Relaxed structures from a DFT study of Ni(CH3CH(CH2)CH3)(tmeda)Cl adsorbed on Al/Ni-terminated NiAl(110)

They can include metastable forms and reference structures, such as a clean host or a free molecule. Learned potentials proposed many of the starting structures, and made any amorphous part.

A slab (Al56C10ClH25N2Ni57), relaxed in rev-vdW-DF2 with the first 56 atoms held:
151
Lattice="14.112 0 0 -4.704 11.6418 0 0 0 25" pbc="T T F"
Ni 0 0 6
Ni 7.056 0 6
Al 4.704 0.832 6
Al 11.76 0.832 6
Ni 2.352 1.663 6
Ni 9.408 1.663 6
Al 0 2.495 6
Al 7.056 2.495 6
Ni 4.704 3.326 6
Ni 11.76 3.326 6
Al 2.352 4.158 6
Al 9.408 4.158 6
Ni 0 4.989 6
Ni 7.056 4.989 6
Al -2.352 5.821 6
Al 4.704 5.821 6
Ni 2.352 6.652 6
Ni 9.408 6.652 6
Al 0 7.484 6
Al 7.056 7.484 6
Ni -2.352 8.316 6
Ni 4.704 8.316 6
Al 2.352 9.147 6
Al 9.408 9.147 6
Ni 0 9.979 6
Ni 7.056 9.979 6
Al -2.352 10.81 6
Al 4.704 10.81 6
Ni 3.528 0 8.037
Ni 10.584 0 8.037
Al 1.176 0.832 8.037
Al 8.232 0.832 8.037
Ni 5.88 1.663 8.037
Ni 12.936 1.663 8.037
Al 3.528 2.495 8.037
Al 10.584 2.495 8.037
Ni 1.176 3.326 8.037
Ni 8.232 3.326 8.037
Al -1.176 4.158 8.037
Al 5.88 4.158 8.037
Ni 3.528 4.989 8.037
Ni 10.584 4.989 8.037
Al 1.176 5.821 8.037
Al 8.232 5.821 8.037
Ni -1.176 6.652 8.037
Ni 5.88 6.652 8.037
Al 3.528 7.484 8.037
Al 10.584 7.484 8.037
Ni 1.176 8.316 8.037
Ni 8.232 8.316 8.037
Al -1.176 9.147 8.037
Al 5.88 9.147 8.037
Ni -3.528 9.979 8.037
Ni 3.528 9.979 8.037
Al 1.176 10.81 8.037
Al 8.232 10.81 8.037
Ni 0.001 0.002 10.043
Ni 7.054 -0.001 10.044
Ni 2.351 1.663 10.043
Ni 9.402 1.658 10.03
Ni 4.701 3.325 10.039
Ni 11.768 3.329 10.027
Ni 0.001 4.992 10.043
Ni 2.351 6.652 10.045
Ni -2.349 8.316 10.036
Ni 4.697 8.316 10.036
Ni 0.001 9.979 10.044
Ni 7.054 9.984 10.032
Al 4.702 0.831 10.076
Al 11.76 0.832 10.073
Al 0.003 2.495 10.076
Al 7.049 2.495 10.064
Al 2.35 4.157 10.075
Al 9.411 4.16 10.074
Ni 7.069 5 10.074
Al -2.352 5.823 10.068
Al 4.701 5.817 10.065
Ni 9.392 6.645 10.068
Al 0.002 7.486 10.074
Al 7.051 7.486 10.073
Al 2.35 9.147 10.078
Al 9.412 9.15 10.062
Al -2.349 10.812 10.072
Al 4.703 10.808 10.075
Ni 3.526 -0.001 12.002
Ni 10.581 -0.001 12
Ni 5.884 1.663 11.999
Ni 12.938 1.661 12.002
Ni 1.177 3.326 12.005
Ni 8.226 3.327 11.975
Ni 3.527 4.992 11.998
Ni 10.582 4.997 11.996
Ni -1.174 6.649 11.996
Ni 5.873 6.646 11.978
Ni 1.174 8.315 12.006
Ni 8.237 8.32 11.972
Ni -3.53 9.983 11.992
Ni 3.528 9.978 12.002
Al 10.588 2.496 12.141
Al 1.177 0.834 12.194
Al 8.232 0.832 12.184
Al 3.529 2.494 12.197
Al -1.179 4.153 12.179
Al 5.869 4.151 12.185
Al 1.177 5.82 12.194
Al 3.53 7.485 12.197
Al 10.592 7.489 12.165
Al -1.177 9.147 12.194
Al 5.882 9.144 12.191
Al 1.174 10.81 12.197
Al 8.226 10.809 12.183
Al 8.238 5.825 12.409
H 10.439 7.976 14.699
H -1.527 5.947 14.829
Cl 7.952 5.918 14.836
H 10.256 2.966 14.897
H 8.509 3.273 14.851
H 9.84 10.427 14.949
H 8.113 8.596 15.096
C 9.34 2.975 15.502
C 10.03 7.838 15.722
H 12.026 3.929 15.753
H -1.504 7.427 15.82
H 9.157 1.954 15.892
C -1.414 6.336 15.851
C 8.823 8.751 15.928
C 9.289 10.215 15.879
H 8.429 10.905 15.929
Ni 9.821 5.929 15.968
H -0.416 6.067 16.24
H -3.291 8.166 16.422
N 9.482 3.941 16.61
N 11.642 5.756 16.723
H -4.153 10.441 16.726
H 7.394 4.113 16.825
C 11.878 4.28 16.786
C 8.094 8.475 17.246
H -1.305 4.071 17.347
H 7.687 7.453 17.273
C 10.683 3.6 17.41
C 8.268 3.89 17.449
H 7.258 9.178 17.391
H 10.833 2.506 17.455
H 8.146 2.887 17.9
H -2.453 7.43 18.017
C -2.341 6.343 18.081
H 8.783 8.592 18.101
H 8.337 4.644 18.245
H 10.528 3.95 18.441
H -1.346 6.107 18.499
H 10.991 5.955 18.745

A slab (Al56C10ClH25N2Ni57), relaxed in rev-vdW-DF2 with the first 56 atoms held:
151
Lattice="14.112 0 0 -4.704 11.6418 0 0 0 25" pbc="T T F"
Ni 0 0 6
Ni 7.056 0 6
Al 4.704 0.832 6
Al 11.76 0.832 6
Ni 2.352 1.663 6
Ni 9.408 1.663 6
Al 0 2.495 6
Al 7.056 2.495 6
Ni 4.704 3.326 6
Ni 11.76 3.326 6
Al 2.352 4.158 6
Al 9.408 4.158 6
Ni 0 4.989 6
Ni 7.056 4.989 6
Al -2.352 5.821 6
Al 4.704 5.821 6
Ni 2.352 6.652 6
Ni 9.408 6.652 6
Al 0 7.484 6
Al 7.056 7.484 6
Ni -2.352 8.316 6
Ni 4.704 8.316 6
Al 2.352 9.147 6
Al 9.408 9.147 6
Ni 0 9.979 6
Ni 7.056 9.979 6
Al -2.352 10.81 6
Al 4.704 10.81 6
Ni 3.528 0 8.037
Ni 10.584 0 8.037
Al 1.176 0.832 8.037
Al 8.232 0.832 8.037
Ni 5.88 1.663 8.037
Ni 12.936 1.663 8.037
Al 3.528 2.495 8.037
Al 10.584 2.495 8.037
Ni 1.176 3.326 8.037
Ni 8.232 3.326 8.037
Al -1.176 4.158 8.037
Al 5.88 4.158 8.037
Ni 3.528 4.989 8.037
Ni 10.584 4.989 8.037
Al 1.176 5.821 8.037
Al 8.232 5.821 8.037
Ni -1.176 6.652 8.037
Ni 5.88 6.652 8.037
Al 3.528 7.484 8.037
Al 10.584 7.484 8.037
Ni 1.176 8.316 8.037
Ni 8.232 8.316 8.037
Al -1.176 9.147 8.037
Al 5.88 9.147 8.037
Ni -3.528 9.979 8.037
Ni 3.528 9.979 8.037
Al 1.176 10.81 8.037
Al 8.232 10.81 8.037
Ni 2.351 1.662 10.04
Ni 9.413 1.664 10.032
Ni 11.765 3.329 10.038
Ni 0.001 4.989 10.045
Ni 2.346 6.651 10.035
Ni 9.411 6.652 10.036
Ni -2.35 8.317 10.044
Ni 4.703 8.318 10.029
Ni -0.002 9.979 10.046
Ni 7.06 9.981 10.041
Ni -4.704 11.64 10.046
Ni 2.347 11.634 10.03
Al 4.699 0.832 10.068
Al 11.764 0.833 10.073
Al 0.001 2.493 10.075
Al 7.057 2.493 10.074
Ni 4.718 3.334 10.074
Al 2.351 4.153 10.068
Al 9.409 4.161 10.067
Ni 7.041 4.981 10.071
Al -2.348 5.823 10.073
Al 4.7 5.82 10.071
Al -0.002 7.484 10.078
Al 7.063 7.485 10.063
Al 2.35 9.143 10.074
Al 9.411 9.147 10.074
Al -2.353 10.81 10.077
Al 4.704 10.811 10.072
Ni 10.584 0.002 11.997
Ni 5.877 1.665 11.983
Ni 12.941 1.66 12.003
Ni 1.178 3.328 11.998
Ni 8.236 3.325 11.986
Ni 3.528 4.983 11.982
Ni 10.589 4.987 11.995
Ni -1.176 6.652 12.006
Ni 5.882 6.653 11.968
Ni 1.176 8.316 12.002
Ni 8.23 8.317 11.999
Ni -3.529 9.978 12.005
Ni 3.523 9.976 11.995
Ni -1.172 11.64 11.999
Al 1.179 0.831 12.198
Al 8.229 0.827 12.159
Al 3.52 2.488 12.191
Al 10.592 2.491 12.173
Al -1.173 4.155 12.191
Al 1.18 5.822 12.197
Al 8.244 5.822 12.177
Al 3.528 7.48 12.184
Al 10.582 7.484 12.187
Al -1.177 9.146 12.199
Al 5.875 9.152 12.164
Al 1.177 10.814 12.197
Al 8.231 10.809 12.198
Al 5.888 4.158 12.411
H 8.343 2.694 14.521
H 10.328 5.174 14.722
Cl 5.705 4.229 14.846
H 5.79 6.955 14.824
H 7.441 7.599 14.837
H 8.3 0.097 15.023
H 6.32 1.638 15.338
C 6.559 7.409 15.463
C 8.136 2.765 15.609
H 10.628 3.691 15.661
C 10.507 4.777 15.731
H 9.381 7.005 15.687
Ni 7.592 4.6 15.893
H 6.184 8.373 15.859
C 7.867 0.308 16.014
C 7.161 1.672 16.052
H 9.094 2.604 16.136
H 11.435 5.219 16.137
H 2.46 11.134 16.25
N 9.36 5.117 16.615
N 6.893 6.485 16.567
H 8.691 0.274 16.749
C 9.311 6.609 16.712
H 4.875 5.927 16.807
H 10.189 6.976 17.275
C 5.7 6.308 17.419
C 8.016 7.038 17.358
H 7.956 8.14 17.419
C 6.589 1.921 17.452
H 6.02 2.863 17.489
H 5.916 1.104 17.756
H 9.698 3.441 17.859
H 5.4 7.27 17.875
C 9.606 4.528 17.955
H 7.4 1.982 18.2
H 5.919 5.58 18.214
H 10.541 4.936 18.38
H 7.944 6.65 18.384
H 8.771 4.743 18.631

A slab (Al56C10ClH25N2Ni57), relaxed in rev-vdW-DF2 with the first 56 atoms held:
151
Lattice="14.112 0 0 -4.704 11.6418 0 0 0 25" pbc="T T F"
Ni 0 0 6
Ni 7.056 0 6
Al 4.704 0.832 6
Al 11.76 0.832 6
Ni 2.352 1.663 6
Ni 9.408 1.663 6
Al 0 2.495 6
Al 7.056 2.495 6
Ni 4.704 3.326 6
Ni 11.76 3.326 6
Al 2.352 4.158 6
Al 9.408 4.158 6
Ni 0 4.989 6
Ni 7.056 4.989 6
Al -2.352 5.821 6
Al 4.704 5.821 6
Ni 2.352 6.652 6
Ni 9.408 6.652 6
Al 0 7.484 6
Al 7.056 7.484 6
Ni -2.352 8.316 6
Ni 4.704 8.316 6
Al 2.352 9.147 6
Al 9.408 9.147 6
Ni 0 9.979 6
Ni 7.056 9.979 6
Al -2.352 10.81 6
Al 4.704 10.81 6
Ni 3.528 0 8.037
Ni 10.584 0 8.037
Al 1.176 0.832 8.037
Al 8.232 0.832 8.037
Ni 5.88 1.663 8.037
Ni 12.936 1.663 8.037
Al 3.528 2.495 8.037
Al 10.584 2.495 8.037
Ni 1.176 3.326 8.037
Ni 8.232 3.326 8.037
Al -1.176 4.158 8.037
Al 5.88 4.158 8.037
Ni 3.528 4.989 8.037
Ni 10.584 4.989 8.037
Al 1.176 5.821 8.037
Al 8.232 5.821 8.037
Ni -1.176 6.652 8.037
Ni 5.88 6.652 8.037
Al 3.528 7.484 8.037
Al 10.584 7.484 8.037
Ni 1.176 8.316 8.037
Ni 8.232 8.316 8.037
Al -1.176 9.147 8.037
Al 5.88 9.147 8.037
Ni -3.528 9.979 8.037
Ni 3.528 9.979 8.037
Al 1.176 10.81 8.037
Al 8.232 10.81 8.037
Ni 7.055 0.001 10.045
Ni 9.402 1.661 10.038
Ni 4.705 3.328 10.04
Ni 11.754 3.326 10.032
Ni 0.005 4.999 10.029
Ni 7.056 4.992 10.046
Ni 2.353 6.653 10.046
Ni 9.403 6.651 10.041
Ni -2.352 8.315 10.029
Ni 4.701 8.314 10.044
Ni 0.006 9.982 10.035
Ni 7.053 9.979 10.036
Ni 0.014 0.009 10.072
Al 4.705 0.837 10.068
Al 11.758 0.828 10.066
Ni 2.338 1.656 10.075
Al -0.001 2.497 10.074
Al 7.055 2.497 10.075
Al 2.357 4.159 10.067
Al 9.403 4.157 10.073
Al -2.353 5.821 10.071
Al 4.705 5.822 10.076
Al 0.002 7.489 10.074
Al 7.053 7.484 10.074
Al 2.353 9.148 10.078
Al 9.401 9.147 10.064
Al -2.348 10.812 10.071
Al 4.7 10.808 10.073
Ni 3.527 0.007 11.983
Ni 10.578 0.003 11.994
Ni 5.878 1.662 11.998
Ni 12.929 1.666 11.984
Ni 1.18 3.327 11.982
Ni 8.227 3.33 12.003
Ni 3.524 4.992 11.999
Ni 10.583 4.987 11.996
Ni -1.172 6.657 11.994
Ni 5.88 6.654 12.005
Ni 1.175 8.316 12.002
Ni 8.233 8.314 12
Ni -3.531 9.979 11.97
Ni 3.527 9.98 12.006
Al 8.229 0.835 12.192
Al 3.536 2.503 12.19
Al 10.574 2.498 12.173
Al -1.173 4.164 12.155
Al 5.876 4.159 12.198
Al 1.175 5.819 12.197
Al 8.232 5.823 12.199
Al 3.528 7.486 12.199
Al 10.589 7.48 12.164
Al 5.881 9.147 12.185
Al -1.177 9.153 12.183
Al 1.172 10.81 12.197
Al 8.219 10.809 12.177
Al 1.168 0.833 12.407
H 12.808 2.261 14.48
H 6.12 11.381 14.724
Cl 1.332 0.783 14.845
H -3.442 9.69 14.813
H 9.03 9.022 14.852
H -1.345 4.863 14.986
H 0.665 3.369 15.345
C 9.917 9.229 15.465
H 10.5 1.228 15.643
C 12.982 2.2 15.575
C 10.642 0.146 15.728
H 7.096 9.578 15.718
Ni 13.558 0.379 15.884
H 10.312 8.272 15.863
C -0.191 3.315 16.04
C -0.928 4.663 15.986
H 12.004 2.346 16.068
H 5.021 11.334 16.145
H -0.25 5.496 16.236
N 9.585 10.155 16.567
N 7.096 11.483 16.611
H -1.768 4.676 16.702
C 7.169 9.994 16.735
H -2.511 10.73 16.781
H 6.302 9.622 17.312
C 8.477 9.596 17.376
C -3.327 10.349 17.406
H 0.939 2.149 17.506
C 0.353 3.08 17.453
H 8.557 8.496 17.454
H 11.444 1.533 17.827
H 1.003 3.91 17.772
C 11.553 0.45 17.943
H -3.014 9.393 17.866
H -0.473 3.005 18.183
H -3.542 11.082 18.196
H 10.627 0.036 18.381
H 8.551 10.002 18.395
H 12.396 0.26 18.617

A slab (Al56C10ClH25N2Ni57), relaxed in rev-vdW-DF2 with the first 56 atoms held:
151
Lattice="14.112 0 0 -4.704 11.6418 0 0 0 25" pbc="T T F"
Ni 0 0 6
Ni 7.056 0 6
Al 4.704 0.832 6
Al 11.76 0.832 6
Ni 2.352 1.663 6
Ni 9.408 1.663 6
Al 0 2.495 6
Al 7.056 2.495 6
Ni 4.704 3.326 6
Ni 11.76 3.326 6
Al 2.352 4.158 6
Al 9.408 4.158 6
Ni 0 4.989 6
Ni 7.056 4.989 6
Al -2.352 5.821 6
Al 4.704 5.821 6
Ni 2.352 6.652 6
Ni 9.408 6.652 6
Al 0 7.484 6
Al 7.056 7.484 6
Ni -2.352 8.316 6
Ni 4.704 8.316 6
Al 2.352 9.147 6
Al 9.408 9.147 6
Ni 0 9.979 6
Ni 7.056 9.979 6
Al -2.352 10.81 6
Al 4.704 10.81 6
Ni 3.528 0 8.037
Ni 10.584 0 8.037
Al 1.176 0.832 8.037
Al 8.232 0.832 8.037
Ni 5.88 1.663 8.037
Ni 12.936 1.663 8.037
Al 3.528 2.495 8.037
Al 10.584 2.495 8.037
Ni 1.176 3.326 8.037
Ni 8.232 3.326 8.037
Al -1.176 4.158 8.037
Al 5.88 4.158 8.037
Ni 3.528 4.989 8.037
Ni 10.584 4.989 8.037
Al 1.176 5.821 8.037
Al 8.232 5.821 8.037
Ni -1.176 6.652 8.037
Ni 5.88 6.652 8.037
Al 3.528 7.484 8.037
Al 10.584 7.484 8.037
Ni 1.176 8.316 8.037
Ni 8.232 8.316 8.037
Al -1.176 9.147 8.037
Al 5.88 9.147 8.037
Ni -3.528 9.979 8.037
Ni 3.528 9.979 8.037
Al 1.176 10.81 8.037
Al 8.232 10.81 8.037
Ni 7.056 0 10.045
Ni 9.403 1.66 10.038
Ni 4.705 3.328 10.04
Ni 11.754 3.325 10.033
Ni 0.006 4.998 10.029
Ni 7.056 4.991 10.046
Ni 9.403 6.65 10.04
Ni 2.354 6.652 10.046
Ni -2.351 8.313 10.029
Ni 4.702 8.314 10.043
Ni 0.007 9.981 10.034
Ni 7.054 9.979 10.037
Ni 0.014 0.008 10.071
Al 4.706 0.837 10.067
Al 11.759 0.828 10.067
Ni 2.338 1.655 10.075
Al -0.001 2.496 10.074
Al 7.056 2.496 10.075
Al 2.357 4.158 10.067
Al 9.404 4.157 10.073
Al -2.352 5.82 10.071
Al 4.706 5.822 10.076
Al 0.003 7.488 10.074
Al 7.053 7.484 10.075
Al 2.354 9.147 10.077
Al 9.401 9.146 10.063
Al -2.347 10.811 10.07
Al 4.701 10.808 10.073
Ni 3.53 0.006 11.981
Ni 10.58 0.001 11.995
Ni 5.88 1.661 11.998
Ni 12.931 1.665 11.987
Ni 1.18 3.326 11.981
Ni 8.228 3.329 12.003
Ni 3.525 4.992 11.999
Ni 10.584 4.986 11.996
Ni -1.171 6.656 11.995
Ni 5.881 6.653 12.005
Ni 1.177 8.315 12.002
Ni 8.235 8.314 12.001
Ni -3.529 9.977 11.968
Ni 3.529 9.979 12.006
Al 8.23 0.834 12.193
Al 3.538 2.503 12.189
Al 10.575 2.497 12.176
Al -1.172 4.163 12.157
Al 5.877 4.158 12.198
Al 1.175 5.817 12.197
Al 8.233 5.822 12.199
Al 3.53 7.485 12.199
Al 10.589 7.478 12.162
Al 5.883 9.146 12.185
Al -1.175 9.151 12.181
Al 1.173 10.809 12.197
Al 8.222 10.807 12.181
Al 1.169 0.832 12.403
H 12.791 2.189 14.492
H 6.205 11.255 14.743
Cl 1.376 0.793 14.834
H 9.186 8.991 14.849
H -3.304 9.703 14.803
H -1.444 4.787 15.006
H 0.625 3.363 15.316
C 10.071 9.22 15.458
C 12.988 2.135 15.583
H 10.537 1.085 15.673
H 7.248 9.48 15.728
C 10.718 0.008 15.751
Ni 13.625 0.334 15.884
H 10.493 8.273 15.851
C -0.213 3.279 16.03
C -0.997 4.601 15.995
H 12.016 2.248 16.096
H -0.342 5.457 16.23
H 5.116 11.162 16.171
N 9.719 10.135 16.563
N 7.187 11.381 16.626
H -1.819 4.585 16.732
C 7.312 9.896 16.745
H -2.395 10.774 16.763
H 6.46 9.493 17.326
C 0.375 3.061 17.429
C 8.635 9.54 17.378
C -3.194 10.366 17.393
H 0.999 2.155 17.463
H 8.751 8.443 17.456
H 0.999 3.916 17.734
H 11.484 1.414 17.85
H -2.847 9.42 17.849
C 11.63 0.335 17.961
H -0.429 2.952 18.178
H -3.426 11.091 18.186
H 8.702 9.948 18.398
H 6.015 11.531 18.401
H 12.482 0.17 18.631
